Relaxed crystal structures

C5H4Se3 (Cmc21), relaxed in r2SCAN+D4:
{"group": "Cmc2_1", "cell": {"a": 16.837, "b": 5.363, "c": 7.984}, "sites": [["Se", "4a", 0, 0.0324, 0.126], ["Se", "8b", 0.1537, 0.0579, 0.1309], ["C", "4a", 0, 0.3109, 0.2702], ["C", "8b", 0.0729, 0.4132, 0.3225], ["C", "8b", 0.1451, 0.3251, 0.2728], ["H", "8b", 0.0704, 0.5739, 0.405], ["H", "8b", 0.1996, 0.4129, 0.3151]]}

CHN2Se2 (P21/m), relaxed in r2SCAN+D4:
{"group": "P2_1/m", "cell": {"a": 7.095, "b": 10.187, "c": 5.756, "beta": 110.2}, "sites": [["Se", "4f", 0.1792, 0.1338, 0.7753], ["Se", "4f", 0.714, 0.1338, 0.7399], ["N", "4f", 0.2598, 0.1323, 0.1092], ["N", "4f", 0.7866, 0.1323, 0.0732], ["C", "2e", 0.284, 0.25, 0.2106], ["C", "2e", 0.8082, 0.25, 0.174], ["H", "2e", 0.3329, 0.25, 0.4124], ["H", "2e", 0.8524, 0.25, 0.3756]]}

CNSeCl (Pnma), relaxed in r2SCAN+D4:
{"group": "Pnma", "cell": {"a": 6.523, "b": 6.418, "c": 8.489}, "sites": [["Se", "4c", 0.1735, 0.25, 0.4965], ["Cl", "4c", 0.4687, 0.25, 0.6303], ["C", "4c", 0.3079, 0.25, 0.3075], ["N", "4c", 0.3959, 0.25, 0.1892]]}

CNSeCl (Pnma), relaxed in PBE+D3:
{"group": "Pnma", "cell": {"a": 6.523, "b": 6.51, "c": 8.438}, "sites": [["Se", "4c", 0.172, 0.25, 0.4974], ["Cl", "4c", 0.4722, 0.25, 0.6305], ["C", "4c", 0.3074, 0.25, 0.306], ["N", "4c", 0.3965, 0.25, 0.1863]]}

CNSeI (Pnma), relaxed in r2SCAN+D4:
{"group": "Pnma", "cell": {"a": 6.525, "b": 7.002, "c": 9.259}, "sites": [["Se", "4c", 0.1508, 0.25, 0.4884], ["I", "4c", 0.4894, 0.25, 0.6298], ["C", "4c", 0.2706, 0.25, 0.3103], ["N", "4c", 0.3398, 0.25, 0.195]]}

C2N2Se2 (P21212), relaxed in r2SCAN+D4:
{"group": "P2_12_12", "cell": {"a": 5.755, "b": 10.327, "c": 4.066}, "sites": [["Se", "4c", 0.8092, 0.0456, 0.9487], ["C", "4c", 0.8763, 0.196, 0.1664], ["N", "4c", -0.1008, 0.2964, 0.2914]]}

C2N4Se2 (C2/m), relaxed in r2SCAN+D4:
{"group": "C2/m", "cell": {"a": 10.011, "b": 7.604, "c": 3.82, "beta": 118.88}, "sites": [["Se", "4i", 0.2469, 0, 0.0419], ["C", "4g", 0, 0.0969, 0], ["N", "8j", 0.1228, 0.1741, 0.0196]]}

CNSeI (Pnma), relaxed in r2SCAN:
{"group": "Pnma", "cell": {"a": 6.622, "b": 7.247, "c": 9.422}, "sites": [["Se", "4c", 0.1547, 0.25, 0.4854], ["I", "4c", 0.4844, 0.25, 0.6292], ["C", "4c", 0.2777, 0.25, 0.312], ["N", "4c", 0.3499, 0.25, 0.1999]]}

CNSeI (Pnma), relaxed in r2SCAN+D4:
{"group": "Pnma", "cell": {"a": 12.373, "b": 7.248, "c": 4.82}, "sites": [["C", "4c", 0.0329, 0.25, 0.032], ["N", "4c", 0.0981, 0.25, 0.8592], ["Se", "4c", 0.4314, 0.25, 0.1937], ["I", "4c", 0.269, 0.25, 0.5265]]}

CNSeI (Cmc21), relaxed in r2SCAN+D4:
{"group": "Cmc2_1", "cell": {"a": 6.961, "b": 4.865, "c": 12.472}, "sites": [["C", "4a", 0, 0.2388, 0], ["N", "4a", 0, 0.4135, 0.0633], ["Se", "4a", 0, 0.0376, 0.4016], ["I", "4a", 0, 0.2768, 0.7358]]}

CNSeI (P21), relaxed in r2SCAN+D4:
{"group": "P2_1", "cell": {"a": 4.323, "b": 6.427, "c": 9.374, "beta": 123.73}, "sites": [["Se", "2a", -0.0091, 0.1508, 0.2338], ["I", "2a", -0.0569, 0.4935, 0.3616], ["C", "2a", -0.0498, 0.2733, 0.0486], ["N", "2a", -0.0736, 0.3441, 0.9292]]}
